Relaxed point defects in CoGe2 (Cmce)

Each is one defect in a periodic cell, named by the atoms that it adds and removes. Nearby atoms may have rearranged, and its site needn't be the most stable one. Unless it was free, the lattice is the bulk crystal's, which may come from another functional.

Pb in place of one Co atom (Co23Ge48Pb), relaxed in r2SCAN:
72
Lattice="10.7929 0 0 -5.3964 8.3997 5.6073 0 16.7995 22.429" pbc="T T T"
Pb 1.458 0 0
Co 9.642 0 0
Ge 5.413 0.872 0.883
Ge 8.081 1.408 1.401
Ge 2.915 1.622 1.646
Co 1.235 2.787 2.804
Co 9.485 2.857 2.852
Ge 0.016 4.717 3.687
Ge 2.683 4.195 4.209
Ge 8.06 4.165 4.236
Ge 5.373 4.702 4.692
Co -1.236 5.584 5.596
Co 1.277 5.61 5.609
Ge 5.213 6.314 6.557
Ge 2.71 7.001 7.01
Ge 8.31 6.76 7.239
Ge 0.093 6.479 7.537
Ge 5.201 9.352 7.693
Co 1.287 8.401 8.398
Co -1.232 8.404 8.454
Ge 5.379 7.488 9.307
Ge 0.016 10.317 9.302
Ge 2.679 9.804 9.831
Ge -2.718 9.803 9.868
Ge 5.379 10.333 10.355
Co 4.124 8.4 11.215
Co 6.629 8.4 11.215
Co -1.279 11.186 11.217
Co 1.228 11.201 11.219
Ge 0.018 9.275 12.091
Ge 5.4 12.093 12.104
Ge 2.686 9.781 12.604
Ge 8.084 9.776 12.575
Ge 2.661 12.549 12.591
Ge -2.721 12.575 12.618
Ge -0.019 12.062 13.142
Co 4.09 11.248 13.965
Co 6.631 11.187 14.025
Co 1.235 14.012 14.011
Co -1.307 13.951 14.071
Ge 5.377 13.137 14.894
Ge 2.675 12.624 15.419
Ge 8.057 12.651 15.446
Ge -2.711 15.418 15.432
Ge 2.688 15.423 15.462
Ge 0.004 13.106 15.933
Ge 5.415 15.924 15.945
Co 4.117 14.013 16.819
Co 6.624 13.999 16.817
Ge -0.017 14.866 17.681
Ge 2.679 15.396 18.169
Ge 8.076 15.396 18.205
Ge 5.412 14.882 18.734
Ge -0.018 17.711 18.729
Co 4.165 16.796 19.582
Co 6.684 16.798 19.638
Ge -0.195 15.848 20.343
Ge 5.489 18.72 20.499
Ge 2.914 18.439 20.797
Ge -2.686 18.198 21.026
Ge -0.183 18.885 21.479
Co 4.16 19.616 22.44
Co 6.673 19.589 22.427
Ge -0.023 20.497 23.344
Ge -2.714 21.004 23.827
Ge 2.664 21.034 23.801
Ge 5.413 20.482 24.349
Co 4.088 22.342 25.184
Co -4.162 22.412 25.232
Ge -2.481 23.578 26.39
Ge 2.685 23.791 26.636
Ge 0.017 24.327 27.154

Pb in place of one Ge atom (Co24Ge47Pb), relaxed in r2SCAN:
72
Lattice="10.7929 0 0 -5.3964 8.3997 5.6073 0 16.7995 22.429" pbc="T T T"
Ge 5.486 0.88 0.881
Pb 2.701 1.406 1.403
Ge 8.098 1.4 1.403
Co 9.509 2.805 2.809
Co 1.203 2.882 2.891
Ge -0.022 4.744 3.702
Ge 2.701 4.226 4.226
Ge 8.09 4.213 4.204
Ge 5.393 4.709 4.717
Co -1.252 5.598 5.605
Co 1.261 5.609 5.623
Ge 5.389 6.469 6.481
Ge 8.098 6.912 7.01
Ge 2.702 6.991 7.01
Ge 0.014 6.469 7.539
Ge 5.312 9.279 7.532
Co 1.294 8.4 8.416
Co -1.19 8.319 8.494
Ge 5.403 7.519 9.295
Ge 0 10.306 9.3
Ge 2.698 9.811 9.817
Ge -2.697 9.815 9.894
Ge 5.382 10.321 10.348
Co 4.139 8.401 11.214
Co -1.248 11.201 11.229
Co 1.266 11.204 11.207
Ge 0.015 9.29 12.107
Ge 5.392 12.089 12.106
Ge 2.702 9.793 12.618
Ge 8.098 9.787 12.618
Ge -2.695 12.591 12.618
Ge 2.702 12.576 12.618
Ge 0.012 12.089 13.13
Co 4.137 11.204 14.028
Co 6.651 11.201 14.007
Co -1.254 14.008 14.005
Co 1.259 13.998 14.022
Ge 5.407 13.109 14.912
Ge 2.71 12.613 15.424
Ge 8.099 12.626 15.402
Ge -2.682 15.41 15.419
Ge 2.708 15.396 15.435
Ge 0.03 13.144 15.926
Ge 5.43 15.907 15.968
Co 4.144 13.988 16.838
Co 6.658 14.009 16.82
Co 1.258 16.797 16.827
Ge 0.009 14.889 17.706
Ge 2.702 15.386 18.224
Ge 8.098 15.412 18.225
Ge 5.396 14.889 18.744
Ge -0.007 17.69 18.735
Co 4.145 16.797 19.621
Co 6.661 16.801 19.63
Ge -0.026 15.908 20.482
Ge 5.418 18.72 20.495
Ge 2.705 18.215 20.948
Ge -2.691 18.211 21.025
Ge 0.007 18.706 21.543
Co 4.201 19.682 22.344
Co 9.506 16.8 22.425
Co 6.687 19.604 22.428
Ge 0.009 20.485 23.329
Ge -2.695 20.992 23.833
Ge 2.702 21.082 23.832
Ge 5.394 20.485 24.335
Co -4.138 22.388 25.22
Co 4.142 22.409 25.237
Ge -2.701 23.796 26.621
Ge 2.689 23.81 26.638
Ge 0 24.319 27.155
Co -4.198 25.12 27.954
